Relaxed structures from a DFT study of SiPh(OMe)3 adsorbed on amorphous Al2O3 with 7.2 OH per nm²

They can include metastable forms and reference structures, such as a clean host or a free molecule. Learned potentials proposed many of the starting structures, and made any amorphous part.

A slab (Al72C9H42O125Si), relaxed in r2SCAN+rVV10 with the first 104 atoms held:
249
Lattice="14.9465 0 0 -0.4733 14.8365 0 0 0 36" pbc="T T F"
H 10.179 3.767 5
H 2.469 11.185 5
H 1.038 0.044 5.199
H 8.275 7.462 5.199
H 3.041 3.541 5.731
H 10.277 10.959 5.731
O 0.355 0.411 5.761
O 10.582 3.503 5.829
O 7.592 7.829 5.761
O 2.872 10.921 5.829
H 12.92 3.476 6.071
H 5.21 10.895 6.071
O 3.419 3.941 6.52
O 10.655 11.36 6.52
H 5.532 0.909 6.611
H 12.769 8.327 6.611
O 12.959 4.206 6.703
H 6.51 6.627 6.696
O 5.249 11.624 6.703
H 13.746 14.045 6.696
O 0.907 3.279 6.923
O 9.609 5.759 6.856
O 8.144 10.697 6.923
O 1.899 13.177 6.856
O 2.869 1.349 7.008
O 5.553 1.782 7.013
O 10.105 8.767 7.008
O 12.79 9.2 7.013
O 9.796 0.95 7.106
Al 0.861 1.464 7.097
Al 9.611 2.621 7.104
O 7.967 3.343 7.13
Al 11.228 4.802 7.081
O 2.086 8.368 7.106
Al 8.097 8.883 7.097
Al 1.901 10.039 7.104
O 0.257 10.761 7.13
Al 3.518 12.22 7.081
O 6.423 5.827 7.281
O 13.659 13.245 7.281
Al 8.091 5.105 7.485
Al 0.382 12.523 7.485
Al 4.02 2.601 7.626
O 11.853 6.381 7.639
Al 11.257 10.019 7.626
O 4.143 13.8 7.639
O 14.057 1.818 7.656
O 6.348 9.236 7.656
Al 2.06 4.405 7.78
Al 10.14 7.227 7.85
Al 9.296 11.824 7.78
Al 2.43 14.646 7.85
Al 14.329 3.701 7.858
Al 6.62 11.12 7.858
O 3.364 5.818 8.201
O 10.601 13.236 8.201
Al 6.812 2.434 8.336
O 10.482 3.667 8.326
Al 14.049 9.853 8.336
O 2.772 11.086 8.326
Al 10.332 0.011 8.432
O 1.192 0.202 8.424
Al 2.622 7.429 8.432
O 8.428 7.62 8.424
O 5.396 3.583 8.509
O 0.506 5.039 8.528
Al 5.085 5.312 8.5
O 12.633 11.001 8.509
O 7.743 12.458 8.528
Al 12.322 12.73 8.5
O 2.82 3.28 8.972
O 10.057 10.698 8.972
Al 12.64 7.015 9.114
Al 4.93 14.433 9.114
O 6.635 0.832 9.174
Al 13.199 1.683 9.16
O 8.344 5.219 9.245
O 13.872 8.251 9.174
Al 5.489 9.102 9.16
O 0.634 12.637 9.245
O 11.574 0.961 9.329
O 3.864 8.38 9.329
O 13.266 3.426 9.36
O 5.556 10.844 9.36
O 3.74 0.205 9.503
O 10.977 7.623 9.503
O 8.234 2.634 9.619
O 0.524 10.053 9.619
Al 7.493 6.851 9.739
O 1.411 7.275 9.674
Al -0.216 14.27 9.739
O 8.648 14.694 9.674
Al 9.451 3.925 9.782
Al 1.741 11.344 9.782
O 5.783 6.028 9.955
O 13.02 13.446 9.955
O 13.334 5.786 10.122
O 5.624 13.205 10.122
Al 0.323 5.853 10.183
Al 7.559 13.271 10.183
O 14.385 0.993 10.252
O 6.675 8.411 10.252
Al 7.978 1.094 10.604
Al 0.268 8.512 10.604
Al 2.66 3.541 10.643
Al 9.892 10.972 10.644
Al 12.511 4.328 10.699
Al 4.811 11.744 10.72
O 3.005 11.906 10.944
O 10.707 4.465 10.952
Al 2.928 0.391 11.083
Al 11.045 0.912 11.079
Al 10.177 7.829 11.088
Al 3.342 8.351 11.078
O 1.126 4.364 11.2
O 8.619 6.931 11.213
O 8.36 11.801 11.203
O 0.895 14.354 11.217
O 3.998 4.335 11.502
O 11.241 11.755 11.498
O 9.55 1.708 11.554
O 2.837 2.082 11.574
O 0.144 6.918 11.621
O 1.842 9.124 11.567
O 4.656 9.478 11.648
O 10.06 9.518 11.581
O 7.389 14.34 11.615
O 6.6 1.686 11.733
O 12.353 2.042 11.665
Al 5.178 5.753 11.681
Al 12.42 13.169 11.689
O 13.881 9.117 11.779
Al 13.95 1.242 11.896
Al 6.241 8.665 11.9
O 3.722 6.925 12.051
O 10.952 14.334 12.063
O 11.378 7.191 12.185
O 3.624 14.541 12.201
O 6.631 4.764 12.324
O 13.89 12.195 12.334
O 12.695 4.533 12.513
O 6.225 7.068 12.528
O 5.022 11.971 12.53
O 13.454 14.49 12.529
Al 7.809 6.287 12.705
Al 0.1 13.719 12.724
Al 5.404 0.755 12.755
Al 6.624 3.094 12.798
Al 10.837 4.866 12.804
Al 12.66 8.21 12.784
Al 13.897 10.535 12.842
Al 3.212 12.402 12.81
Al 0.682 3.835 12.883
Al 7.897 11.286 12.886
O 14.469 2.518 12.962
Al 3.665 3.429 13.044
O 6.791 9.924 12.964
Al 10.906 10.85 13.042
Al 9.479 2.049 13.292
O 9.105 5.159 13.328
Al 0.342 6.887 13.326
Al 1.794 9.511 13.306
Al 7.564 14.285 13.316
Al 4.835 10.271 13.425
O 1.439 12.635 13.358
O 5.045 2.432 13.485
Al 12.551 2.789 13.459
O 10.788 3.175 13.537
O 12.302 9.876 13.503
O 3.085 10.658 13.513
H 8.685 4.259 13.639
H 1.046 11.719 13.65
O 8.057 2.912 13.769
O 2.057 3.103 13.792
O 0.11 5.206 13.808
O 0.382 10.369 13.806
O 9.287 10.552 13.788
O 9.49 0.333 13.859
O 3.939 5.085 13.907
Al 3.503 7.001 13.915
O 13.622 7.216 13.921
O 8.552 7.448 13.93
O 1.788 7.77 13.876
O 11.206 12.499 13.905
O 7.367 12.63 13.871
Al 10.723 14.391 13.935
O 5.923 14.669 13.88
O 1.273 0.048 13.957
Al 13.164 5.436 14.09
O 4.572 8.547 14.136
O 12.293 1.098 14.184
O 11.382 5.742 14.349
Al 5.497 12.931 14.413
O 3.699 13.201 14.427
Al 8.767 9.056 14.62
Al 1.557 1.625 14.687
O 13.107 3.792 14.949
H 3.96 5.051 14.88
Al 9.861 6.515 14.858
H 11.259 12.441 14.875
Al 2.112 13.903 14.883
O 5.396 11.145 14.959
H 12.669 0.96 15.061
H 4.835 8.47 15.062
H 13.917 3.404 15.342
O 10.283 8.299 15.32
H 6.186 10.702 15.328
O 3.001 0.815 15.425
O 3.61 6.704 15.683
O 10.784 14.064 15.689
H 3.892 1.029 15.751
H 8.119 1.992 15.799
O 0.356 2.212 15.804
O 7.601 9.567 15.809
H 6.081 3.131 16.036
H 10.92 8.62 15.956
H 10.372 2.904 16.185
O 9.138 5.857 16.272
H 2.979 7.14 16.255
H 7.539 12.063 16.318
H 1.256 12.268 16.339
O 1.421 13.209 16.303
O 6.062 13.523 16.276
H 10.325 14.651 16.29
O 5.516 1.164 16.369
H 7.379 8.925 16.487
H 0.193 1.688 16.591
H 9.382 5.002 16.62
C 8.662 1.695 16.69
C 5.488 2.554 16.747
H 4.451 2.893 16.719
C 9.93 2.225 16.91
C 6.819 12.5 17.005
Si 6.424 0.095 17.213
H 6.125 11.75 17.374
C 8.088 0.794 17.596
H 5.88 2.705 17.754
H 7.353 12.957 17.836
H 3.831 13.119 17.889
C 10.641 1.861 18.048
H 11.631 2.268 18.219
H 3.177 14.69 18.365
C 3.923 13.933 18.613
O 5.243 14.498 18.604
C 8.814 0.454 18.746
C 10.08 0.98 18.968
H 7.908 14.616 19.477
H 3.734 13.552 19.615
H 10.632 0.702 19.858

A slab (Al72C9H42O125Si), relaxed in r2SCAN+rVV10 with the first 104 atoms held:
249
Lattice="14.9465 0 0 -0.4733 14.8365 0 0 0 36" pbc="T T F"
H 10.179 3.767 5
H 2.469 11.185 5
H 1.038 0.044 5.199
H 8.275 7.462 5.199
H 3.041 3.541 5.731
H 10.277 10.959 5.731
O 0.355 0.411 5.761
O 10.582 3.503 5.829
O 7.592 7.829 5.761
O 2.872 10.921 5.829
H 12.92 3.476 6.071
H 5.21 10.895 6.071
O 3.419 3.941 6.52
O 10.655 11.36 6.52
H 5.532 0.909 6.611
H 12.769 8.327 6.611
O 12.959 4.206 6.703
H 6.51 6.627 6.696
O 5.249 11.624 6.703
H 13.746 14.045 6.696
O 0.907 3.279 6.923
O 9.609 5.759 6.856
O 8.144 10.697 6.923
O 1.899 13.177 6.856
O 2.869 1.349 7.008
O 5.553 1.782 7.013
O 10.105 8.767 7.008
O 12.79 9.2 7.013
O 9.796 0.95 7.106
Al 0.861 1.464 7.097
Al 9.611 2.621 7.104
O 7.967 3.343 7.13
Al 11.228 4.802 7.081
O 2.086 8.368 7.106
Al 8.097 8.883 7.097
Al 1.901 10.039 7.104
O 0.257 10.761 7.13
Al 3.518 12.22 7.081
O 6.423 5.827 7.281
O 13.659 13.245 7.281
Al 8.091 5.105 7.485
Al 0.382 12.523 7.485
Al 4.02 2.601 7.626
O 11.853 6.381 7.639
Al 11.257 10.019 7.626
O 4.143 13.8 7.639
O 14.057 1.818 7.656
O 6.348 9.236 7.656
Al 2.06 4.405 7.78
Al 10.14 7.227 7.85
Al 9.296 11.824 7.78
Al 2.43 14.646 7.85
Al 14.329 3.701 7.858
Al 6.62 11.12 7.858
O 3.364 5.818 8.201
O 10.601 13.236 8.201
Al 6.812 2.434 8.336
O 10.482 3.667 8.326
Al 14.049 9.853 8.336
O 2.772 11.086 8.326
Al 10.332 0.011 8.432
O 1.192 0.202 8.424
Al 2.622 7.429 8.432
O 8.428 7.62 8.424
O 5.396 3.583 8.509
O 0.506 5.039 8.528
Al 5.085 5.312 8.5
O 12.633 11.001 8.509
O 7.743 12.458 8.528
Al 12.322 12.73 8.5
O 2.82 3.28 8.972
O 10.057 10.698 8.972
Al 12.64 7.015 9.114
Al 4.93 14.433 9.114
O 6.635 0.832 9.174
Al 13.199 1.683 9.16
O 8.344 5.219 9.245
O 13.872 8.251 9.174
Al 5.489 9.102 9.16
O 0.634 12.637 9.245
O 11.574 0.961 9.329
O 3.864 8.38 9.329
O 13.266 3.426 9.36
O 5.556 10.844 9.36
O 3.74 0.205 9.503
O 10.977 7.623 9.503
O 8.234 2.634 9.619
O 0.524 10.053 9.619
Al 7.493 6.851 9.739
O 1.411 7.275 9.674
Al -0.216 14.27 9.739
O 8.648 14.694 9.674
Al 9.451 3.925 9.782
Al 1.741 11.344 9.782
O 5.783 6.028 9.955
O 13.02 13.446 9.955
O 13.334 5.786 10.122
O 5.624 13.205 10.122
Al 0.323 5.853 10.183
Al 7.559 13.271 10.183
O 14.385 0.993 10.252
O 6.675 8.411 10.252
Al 7.978 1.094 10.604
Al 0.268 8.512 10.604
Al 2.651 3.554 10.646
Al 9.898 10.961 10.643
Al 12.523 4.329 10.717
Al 4.802 11.745 10.698
O 10.713 4.475 10.946
O 2.998 11.888 10.949
Al 2.937 0.412 11.086
Al 11.047 0.916 11.08
Al 10.175 7.816 11.088
Al 3.344 8.343 11.075
O 1.118 4.382 11.202
O 8.615 6.933 11.209
O 8.366 11.795 11.19
O 0.906 14.354 11.216
O 3.997 4.344 11.504
O 11.241 11.746 11.5
O 9.55 1.699 11.57
O 2.822 2.1 11.583
O 0.153 6.913 11.633
O 1.848 9.127 11.55
O 10.062 9.505 11.578
O 7.378 14.34 11.62
O 12.366 2.033 11.655
Al 5.184 5.754 11.683
O 4.655 9.473 11.655
Al 12.415 13.162 11.683
O 6.635 1.699 11.774
O 13.861 9.092 11.769
Al 13.959 1.232 11.897
Al 6.248 8.665 11.896
O 3.726 6.925 12.051
O 10.949 14.327 12.054
O 11.357 7.15 12.199
O 3.661 14.611 12.187
O 6.647 4.775 12.329
O 13.874 12.177 12.321
O 12.725 4.526 12.525
O 6.224 7.072 12.523
O 4.995 11.96 12.508
O 13.457 14.476 12.525
Al 7.813 6.3 12.707
Al 0.097 13.697 12.707
Al 5.417 0.795 12.783
Al 6.654 3.116 12.836
Al 10.902 4.929 12.803
Al 12.655 8.17 12.795
Al 13.874 10.514 12.821
Al 3.132 12.292 12.802
Al 0.646 3.872 12.884
Al 7.923 11.271 12.871
O 14.517 2.486 12.958
Al 3.666 3.444 13.048
O 6.777 9.942 12.953
Al 10.913 10.843 13.046
Al 9.495 2.075 13.31
O 9.131 5.201 13.347
Al 0.32 6.868 13.344
Al 1.787 9.474 13.289
O 1.407 12.593 13.335
Al 7.575 14.31 13.324
Al 12.546 2.816 13.413
O 5.06 2.465 13.506
O 10.792 3.21 13.522
O 12.293 9.852 13.497
Al 4.853 10.224 13.451
O 3.092 10.604 13.527
H 8.732 4.289 13.645
H 0.984 11.664 13.636
O 8.084 2.941 13.804
O 2.045 3.152 13.786
O 0.387 10.367 13.754
O 9.295 10.552 13.783
O 7.348 12.633 13.805
O 1.282 0.029 13.948
O 9.496 0.342 13.883
O 3.959 5.103 13.915
O 0.107 5.206 13.885
Al 3.508 7.003 13.912
O 8.53 7.481 13.921
O 1.788 7.756 13.859
O 11.208 12.502 13.905
Al 10.74 14.399 13.922
O 5.912 14.644 13.92
O 13.627 7.238 13.956
O 12.285 1.099 14.14
Al 5.459 12.86 14.09
O 4.607 8.533 14.151
O 3.684 13.169 14.346
Al 13.176 5.472 14.423
O 11.38 5.751 14.381
Al 1.521 1.648 14.609
Al 8.775 9.068 14.649
Al 9.837 6.522 14.844
Al 2.153 13.94 14.829
O 13.118 3.673 14.928
H 4.031 5.071 14.885
O 5.41 11.217 14.941
H 11.267 12.431 14.873
H 12.527 1.043 15.072
H 4.799 8.438 15.094
O 3.059 0.896 15.265
H 13.919 3.273 15.326
O 10.268 8.285 15.335
H 6.22 10.829 15.336
O 3.62 6.782 15.691
O 10.831 14.116 15.698
H 3.756 1.236 15.825
O 0.391 2.182 15.823
O 7.606 9.643 15.801
H 1.6 4.936 15.89
H 10.985 8.634 15.876
H 2.866 7.124 16.176
H 0.494 9.503 16.234
H -0.366 11.806 16.176
H 10.181 14.548 16.25
H 8.836 4.982 16.333
O 9.155 5.883 16.294
O 1.462 13.266 16.258
O 13.213 5.859 16.412
H 0.164 1.547 16.505
H 11.525 4.669 16.489
H 7.36 9.053 16.515
C 13.949 11.006 16.549
C 14.442 9.705 16.602
O 0.775 6.656 16.692
H 1.929 12.557 16.7
C 1.285 5.31 16.861
H 12.272 12.294 16.946
C 12.659 11.28 16.989
C 13.664 8.661 17.104
C 12.244 5.074 17.188
H 0.521 4.637 17.259
Si 14.216 6.912 17.25
H 2.134 5.342 17.543
C 11.866 10.254 17.499
C 12.37 8.96 17.569
H 12.774 4.282 17.712
H 11.743 5.729 17.896
H 10.862 10.464 17.852
H 11.749 8.176 17.998
O 14.053 6.394 18.79
H 0.897 6.922 19.716
C -0.184 7.024 19.853
H 14.51 8.086 19.918
H 14.476 6.532 20.781

A slab (Al72C9H42O125Si), relaxed in r2SCAN+rVV10 with the first 104 atoms held:
249
Lattice="14.9465 0 0 -0.4733 14.8365 0 0 0 36" pbc="T T F"
H 10.179 3.767 5
H 2.469 11.185 5
H 1.038 0.044 5.199
H 8.275 7.462 5.199
H 3.041 3.541 5.731
H 10.277 10.959 5.731
O 0.355 0.411 5.761
O 10.582 3.503 5.829
O 7.592 7.829 5.761
O 2.872 10.921 5.829
H 12.92 3.476 6.071
H 5.21 10.895 6.071
O 3.419 3.941 6.52
O 10.655 11.36 6.52
H 5.532 0.909 6.611
H 12.769 8.327 6.611
O 12.959 4.206 6.703
H 6.51 6.627 6.696
O 5.249 11.624 6.703
H 13.746 14.045 6.696
O 0.907 3.279 6.923
O 9.609 5.759 6.856
O 8.144 10.697 6.923
O 1.899 13.177 6.856
O 2.869 1.349 7.008
O 5.553 1.782 7.013
O 10.105 8.767 7.008
O 12.79 9.2 7.013
O 9.796 0.95 7.106
Al 0.861 1.464 7.097
Al 9.611 2.621 7.104
O 7.967 3.343 7.13
Al 11.228 4.802 7.081
O 2.086 8.368 7.106
Al 8.097 8.883 7.097
Al 1.901 10.039 7.104
O 0.257 10.761 7.13
Al 3.518 12.22 7.081
O 6.423 5.827 7.281
O 13.659 13.245 7.281
Al 8.091 5.105 7.485
Al 0.382 12.523 7.485
Al 4.02 2.601 7.626
O 11.853 6.381 7.639
Al 11.257 10.019 7.626
O 4.143 13.8 7.639
O 14.057 1.818 7.656
O 6.348 9.236 7.656
Al 2.06 4.405 7.78
Al 10.14 7.227 7.85
Al 9.296 11.824 7.78
Al 2.43 14.646 7.85
Al 14.329 3.701 7.858
Al 6.62 11.12 7.858
O 3.364 5.818 8.201
O 10.601 13.236 8.201
Al 6.812 2.434 8.336
O 10.482 3.667 8.326
Al 14.049 9.853 8.336
O 2.772 11.086 8.326
Al 10.332 0.011 8.432
O 1.192 0.202 8.424
Al 2.622 7.429 8.432
O 8.428 7.62 8.424
O 5.396 3.583 8.509
O 0.506 5.039 8.528
Al 5.085 5.312 8.5
O 12.633 11.001 8.509
O 7.743 12.458 8.528
Al 12.322 12.73 8.5
O 2.82 3.28 8.972
O 10.057 10.698 8.972
Al 12.64 7.015 9.114
Al 4.93 14.433 9.114
O 6.635 0.832 9.174
Al 13.199 1.683 9.16
O 8.344 5.219 9.245
O 13.872 8.251 9.174
Al 5.489 9.102 9.16
O 0.634 12.637 9.245
O 11.574 0.961 9.329
O 3.864 8.38 9.329
O 13.266 3.426 9.36
O 5.556 10.844 9.36
O 3.74 0.205 9.503
O 10.977 7.623 9.503
O 8.234 2.634 9.619
O 0.524 10.053 9.619
Al 7.493 6.851 9.739
O 1.411 7.275 9.674
Al -0.216 14.27 9.739
O 8.648 14.694 9.674
Al 9.451 3.925 9.782
Al 1.741 11.344 9.782
O 5.783 6.028 9.955
O 13.02 13.446 9.955
O 13.334 5.786 10.122
O 5.624 13.205 10.122
Al 0.323 5.853 10.183
Al 7.559 13.271 10.183
O 14.385 0.993 10.252
O 6.675 8.411 10.252
Al 7.978 1.094 10.604
Al 0.268 8.512 10.604
Al 2.66 3.548 10.641
Al 9.883 10.972 10.642
Al 12.511 4.33 10.699
Al 4.814 11.746 10.72
O 3.004 11.896 10.947
O 10.707 4.465 10.952
Al 2.933 0.399 11.085
Al 11.044 0.917 11.075
Al 10.178 7.829 11.088
Al 3.344 8.345 11.081
O 1.124 4.366 11.197
O 8.619 6.933 11.214
O 8.355 11.802 11.206
O 0.9 14.356 11.211
O 9.552 1.719 11.549
O 4.002 4.335 11.499
O 11.241 11.749 11.48
O 2.832 2.091 11.576
O 0.144 6.917 11.622
O 1.843 9.12 11.568
O 10.061 9.518 11.583
O 7.388 14.336 11.629
O 6.613 1.682 11.743
O 12.356 2.033 11.675
Al 5.179 5.75 11.678
O 4.661 9.467 11.653
Al 12.421 13.161 11.689
O 13.882 9.114 11.775
Al 13.955 1.236 11.896
Al 6.251 8.661 11.899
O 10.963 14.334 12.043
O 3.723 6.92 12.054
O 11.379 7.194 12.183
O 3.635 14.558 12.195
O 6.631 4.764 12.332
O 13.897 12.189 12.319
O 12.697 4.529 12.511
O 6.226 7.065 12.527
O 5.019 11.958 12.53
O 13.46 14.485 12.535
Al 7.81 6.287 12.708
Al 0.107 13.717 12.713
Al 5.409 0.756 12.767
Al 6.63 3.093 12.805
Al 10.839 4.86 12.807
Al 12.665 8.206 12.782
Al 13.897 10.533 12.835
Al 3.198 12.366 12.807
Al 0.678 3.834 12.878
Al 7.892 11.299 12.896
O 14.472 2.51 12.964
Al 3.655 3.414 13.036
O 6.806 9.917 12.963
Al 10.909 10.839 13.022
Al 9.482 2.05 13.292
O 9.106 5.16 13.327
Al 0.342 6.881 13.326
Al 1.789 9.499 13.308
Al 7.557 14.299 13.343
Al 4.842 10.249 13.422
O 1.428 12.621 13.352
O 5.046 2.436 13.473
Al 12.552 2.78 13.462
O 10.791 3.174 13.54
O 12.305 9.872 13.5
O 3.087 10.636 13.522
H 8.691 4.263 13.65
H 1.029 11.708 13.646
O 9.514 0.328 13.825
O 8.059 2.903 13.784
O 2.045 3.102 13.791
O 0.108 5.202 13.807
O 0.379 10.362 13.807
O 9.293 10.57 13.783
O 1.306 0.058 13.932
O 3.883 5.078 13.907
Al 3.498 6.987 13.921
O 13.624 7.214 13.921
O 8.546 7.454 13.936
O 1.786 7.764 13.88
O 11.255 12.502 13.86
O 7.354 12.639 13.89
Al 10.738 14.397 13.902
O 5.91 14.672 13.921
Al 13.164 5.431 14.089
O 4.578 8.527 14.14
O 12.294 1.084 14.199
O 11.386 5.747 14.343
Al 5.484 12.912 14.407
O 3.68 13.18 14.396
Al 8.765 9.073 14.614
Al 1.53 1.636 14.685
H 11.386 12.478 14.824
O 13.107 3.786 14.944
H 3.855 5.003 14.876
Al 9.869 6.53 14.851
O 5.411 11.119 14.939
Al 2.124 13.924 14.867
H 12.463 1.039 15.148
H 4.873 8.447 15.055
H 13.916 3.398 15.343
O 10.29 8.315 15.3
H 6.212 10.72 15.339
O 3 0.848 15.413
H 6.741 2.395 15.748
O 3.589 6.693 15.696
O 10.793 14.118 15.685
O 0.34 2.217 15.812
O 7.619 9.6 15.815
H 10.954 8.648 15.902
H 3.63 1.152 16.073
H 5.499 4.491 16.061
H 9.955 13.861 16.074
H 8.8 2.15 16.158
O 9.156 5.856 16.263
H 3 7.204 16.251
H 1.191 12.323 16.323
O 1.44 13.246 16.299
O 8.183 0.173 16.354
O 5.643 13.392 16.358
C 5.969 2.444 16.506
H 7.41 8.979 16.515
H 10.051 0.979 16.644
H 0.135 1.665 16.569
H 9.49 5.034 16.62
H 4.084 12.043 16.551
C 5.246 3.621 16.658
C 9.012 1.274 16.775
C 4.628 12.725 17.189
Si 6.342 14.696 17.169
C 5.716 1.333 17.323
C 4.22 3.694 17.592
H 3.937 13.468 17.586
H 3.65 4.612 17.686
H 8.83 1.527 17.824
H 5.128 12.192 17.994
H 7.486 12.313 18.228
C 4.696 1.434 18.285
C 3.94 2.595 18.4
O 6.65 14.18 18.682
H 8.625 13.544 18.809
C 7.611 13.152 18.92
H 4.498 0.604 18.955
H 3.144 2.649 19.133
H 7.478 12.797 19.94

A slab (Al72C9H42O125Si), relaxed in r2SCAN+rVV10 with the first 104 atoms held:
249
Lattice="14.9465 0 0 -0.4733 14.8365 0 0 0 36" pbc="T T F"
H 10.179 3.767 5
H 2.469 11.185 5
H 1.038 0.044 5.199
H 8.275 7.462 5.199
H 3.041 3.541 5.731
H 10.277 10.959 5.731
O 0.355 0.411 5.761
O 10.582 3.503 5.829
O 7.592 7.829 5.761
O 2.872 10.921 5.829
H 12.92 3.476 6.071
H 5.21 10.895 6.071
O 3.419 3.941 6.52
O 10.655 11.36 6.52
H 5.532 0.909 6.611
H 12.769 8.327 6.611
O 12.959 4.206 6.703
H 6.51 6.627 6.696
O 5.249 11.624 6.703
H 13.746 14.045 6.696
O 0.907 3.279 6.923
O 9.609 5.759 6.856
O 8.144 10.697 6.923
O 1.899 13.177 6.856
O 2.869 1.349 7.008
O 5.553 1.782 7.013
O 10.105 8.767 7.008
O 12.79 9.2 7.013
O 9.796 0.95 7.106
Al 0.861 1.464 7.097
Al 9.611 2.621 7.104
O 7.967 3.343 7.13
Al 11.228 4.802 7.081
O 2.086 8.368 7.106
Al 8.097 8.883 7.097
Al 1.901 10.039 7.104
O 0.257 10.761 7.13
Al 3.518 12.22 7.081
O 6.423 5.827 7.281
O 13.659 13.245 7.281
Al 8.091 5.105 7.485
Al 0.382 12.523 7.485
Al 4.02 2.601 7.626
O 11.853 6.381 7.639
Al 11.257 10.019 7.626
O 4.143 13.8 7.639
O 14.057 1.818 7.656
O 6.348 9.236 7.656
Al 2.06 4.405 7.78
Al 10.14 7.227 7.85
Al 9.296 11.824 7.78
Al 2.43 14.646 7.85
Al 14.329 3.701 7.858
Al 6.62 11.12 7.858
O 3.364 5.818 8.201
O 10.601 13.236 8.201
Al 6.812 2.434 8.336
O 10.482 3.667 8.326
Al 14.049 9.853 8.336
O 2.772 11.086 8.326
Al 10.332 0.011 8.432
O 1.192 0.202 8.424
Al 2.622 7.429 8.432
O 8.428 7.62 8.424
O 5.396 3.583 8.509
O 0.506 5.039 8.528
Al 5.085 5.312 8.5
O 12.633 11.001 8.509
O 7.743 12.458 8.528
Al 12.322 12.73 8.5
O 2.82 3.28 8.972
O 10.057 10.698 8.972
Al 12.64 7.015 9.114
Al 4.93 14.433 9.114
O 6.635 0.832 9.174
Al 13.199 1.683 9.16
O 8.344 5.219 9.245
O 13.872 8.251 9.174
Al 5.489 9.102 9.16
O 0.634 12.637 9.245
O 11.574 0.961 9.329
O 3.864 8.38 9.329
O 13.266 3.426 9.36
O 5.556 10.844 9.36
O 3.74 0.205 9.503
O 10.977 7.623 9.503
O 8.234 2.634 9.619
O 0.524 10.053 9.619
Al 7.493 6.851 9.739
O 1.411 7.275 9.674
Al -0.216 14.27 9.739
O 8.648 14.694 9.674
Al 9.451 3.925 9.782
Al 1.741 11.344 9.782
O 5.783 6.028 9.955
O 13.02 13.446 9.955
O 13.334 5.786 10.122
O 5.624 13.205 10.122
Al 0.323 5.853 10.183
Al 7.559 13.271 10.183
O 14.385 0.993 10.252
O 6.675 8.411 10.252
Al 7.978 1.094 10.604
Al 0.268 8.512 10.604
Al 2.655 3.554 10.64
Al 9.898 10.969 10.642
Al 12.514 4.33 10.709
Al 4.801 11.743 10.699
O 10.712 4.463 10.95
O 2.995 11.883 10.955
Al 2.939 0.412 11.086
Al 11.049 0.918 11.084
Al 10.174 7.825 11.087
Al 3.342 8.343 11.082
O 1.117 4.372 11.186
O 8.617 6.934 11.205
O 8.36 11.794 11.188
O 0.908 14.352 11.218
O 3.994 4.344 11.497
O 11.237 11.754 11.506
O 9.55 1.697 11.571
O 2.818 2.1 11.575
O 0.16 6.919 11.626
O 1.842 9.124 11.564
O 10.055 9.516 11.58
O 7.382 14.338 11.621
O 12.363 2.042 11.664
Al 5.185 5.749 11.689
O 4.655 9.477 11.651
Al 12.421 13.165 11.686
O 6.63 1.694 11.763
O 13.868 9.108 11.76
Al 13.955 1.236 11.898
Al 6.239 8.656 11.896
O 3.737 6.931 12.067
O 10.962 14.334 12.064
O 11.369 7.178 12.181
O 3.664 14.613 12.183
O 6.638 4.765 12.323
O 13.877 12.184 12.33
O 12.705 4.536 12.526
O 6.239 7.067 12.539
O 4.994 11.951 12.51
O 13.468 14.482 12.533
Al 7.829 6.28 12.706
Al 0.108 13.703 12.717
Al 5.42 0.791 12.779
Al 6.648 3.107 12.831
Al 10.847 4.89 12.814
Al 12.657 8.193 12.779
Al 13.88 10.519 12.823
Al 3.126 12.278 12.809
Al 0.672 3.847 12.865
Al 7.915 11.268 12.865
O 14.496 2.497 12.965
Al 3.666 3.432 13.038
O 6.781 9.925 12.964
Al 10.899 10.836 13.046
Al 9.485 2.06 13.313
O 9.109 5.145 13.303
Al 0.344 6.874 13.336
Al 1.773 9.469 13.308
O 1.401 12.579 13.345
Al 7.577 14.305 13.325
Al 12.547 2.797 13.447
O 5.058 2.456 13.496
O 10.794 3.184 13.534
O 12.296 9.865 13.49
Al 4.852 10.223 13.458
O 3.092 10.585 13.536
H 8.702 4.255 13.635
H 0.979 11.667 13.66
O 8.065 2.901 13.807
O 2.049 3.13 13.776
O 0.11 5.197 13.813
O 0.367 10.343 13.79
O 9.276 10.545 13.785
O 7.346 12.628 13.803
O 9.501 0.332 13.882
O 3.959 5.084 13.902
Al 3.527 6.988 13.944
O 13.626 7.217 13.903
O 8.578 7.443 13.912
O 1.811 7.75 13.874
O 11.176 12.496 13.918
Al 10.738 14.393 13.935
O 5.914 14.641 13.917
O 1.31 0.031 13.959
Al 5.459 12.862 14.087
O 12.303 1.094 14.167
Al 13.17 5.445 14.159
O 4.638 8.532 14.176
O 3.685 13.172 14.334
O 11.385 5.766 14.357
Al 1.526 1.65 14.637
Al 8.734 9.049 14.619
O 13.103 3.756 14.937
H 4.084 5.02 14.865
Al 9.906 6.587 14.915
H 5.255 8.328 14.89
O 5.4 11.227 14.941
H 11.221 12.412 14.885
Al 2.183 13.96 14.86
H 12.626 0.995 15.071
O 3.061 0.913 15.308
H 13.908 3.367 15.335
O 10.219 8.356 15.387
H 6.19 10.82 15.353
H 13.332 11.148 15.613
O 3.637 6.649 15.692
O 7.478 9.536 15.733
O 10.81 14.103 15.706
O 0.362 2.204 15.805
H 3.686 1.233 15.958
H 10.71 8.807 16.102
O 9.218 5.888 16.325
H 3.563 7.362 16.324
H 14.511 12.316 16.267
O 1.56 13.302 16.32
H 10.26 14.648 16.269
C 13.535 11.857 16.422
H 12.77 12.64 16.424
H 9.241 4.941 16.458
H 1.356 6.903 16.531
H 0.205 1.67 16.585
H 7.445 9.089 16.581
H 0.005 4.86 16.703
H 1.932 12.494 16.673
C 0.313 6.98 16.816
C 14.489 5.822 16.895
H 9.33 10.937 16.923
H 0.338 9.116 17.015
C -0.263 8.214 17.089
C 13.138 5.905 17.23
H 12.53 5.01 17.275
O 11.145 10.034 17.252
H 10.627 12.052 17.396
C 12.573 7.142 17.521
C 13.337 8.315 17.464
C 10.196 11.064 17.573
O 13.546 11.194 17.692
H 11.525 7.182 17.804
Si 12.597 9.918 18.014
H 9.887 10.976 18.616
O 12.273 9.912 19.608
H 13.851 8.911 20.523
H 13.975 10.69 20.519
C 13.286 9.845 20.604
H 12.801 9.878 21.579
